Relaxed structures from a DFT study of the gas-phase reaction CH3CH2SH + Si(O)(OSiH3)3 → CH2CH2SH + Si(OH)(OSiH3)3; second reactant: a molecular model of a non-bridging oxygen, surface modeled: silica

They can include metastable forms and fragments. Learned potentials proposed many of the starting structures.

A free molecule (2 C, 5 H and 1 S atoms, doublet), relaxed in ωB97X-D3(BJ):
8
pbc="F F F"
C -0.771 0.688 0.3
H -0.74 1.611 -0.287
H -1.031 0.759 1.36
C -0.178 -0.558 -0.233
H -0.222 -0.612 -1.33
H -0.673 -1.455 0.171
S 1.571 -0.777 0.292
H 2.045 0.345 -0.273

The products' complex (2 C, 15 H, 4 O, 1 S and 4 Si atoms, doublet), relaxed in ωB97X-D3(BJ):
26
pbc="F F F"
C 0.996 2.703 -0.849
H 0.822 1.788 -1.421
H 1.436 3.562 -1.364
H 1.904 -0.155 -0.071
C 0.872 2.691 0.624
H 0.887 3.699 1.059
H -0.046 2.182 0.955
S 2.198 1.697 1.43
H 3.241 2.318 0.858
O 1.386 -0.803 -0.577
Si -0.073 -1.166 0.045
O -1.124 0.077 -0.085
Si -2.097 0.659 -1.277
H -2.37 2.086 -0.98
H -3.373 -0.098 -1.308
H -1.421 0.54 -2.595
O -0.638 -2.423 -0.805
Si 0.02 -3.501 -1.862
H 0.375 -2.82 -3.132
H 1.231 -4.129 -1.278
H -1.003 -4.542 -2.127
O 0.025 -1.505 1.628
Si -0.662 -0.86 2.974
H -0.4 0.602 3.036
H -0.058 -1.52 4.155
H -2.13 -1.085 2.969

The reactants' complex (2 C, 15 H, 4 O, 1 S and 4 Si atoms, doublet), relaxed in ωB97X-D3(BJ):
26
pbc="F F F"
C -0.137 3.132 0.427
H 0.052 4.121 -0.017
H -0.193 3.255 1.52
H 0.715 2.477 0.193
C -1.43 2.555 -0.135
H -2.291 3.208 0.074
H -1.355 2.378 -1.216
S -1.758 0.957 0.634
H -2.794 0.571 -0.122
O -0.596 -0.022 -1.002
Si 0.577 -0.845 -0.249
O -0.019 -2.007 0.745
Si -1.399 -2.886 0.676
H -1.559 -3.525 -0.656
H -2.581 -2.014 0.926
H -1.343 -3.927 1.73
O 1.512 -1.539 -1.387
Si 1.41 -1.604 -3.024
H 0.136 -2.24 -3.447
H 1.494 -0.243 -3.614
H 2.549 -2.419 -3.513
O 1.52 0.088 0.703
Si 1.804 0.11 2.318
H 0.53 0.279 3.067
H 2.682 1.274 2.601
H 2.472 -1.136 2.767
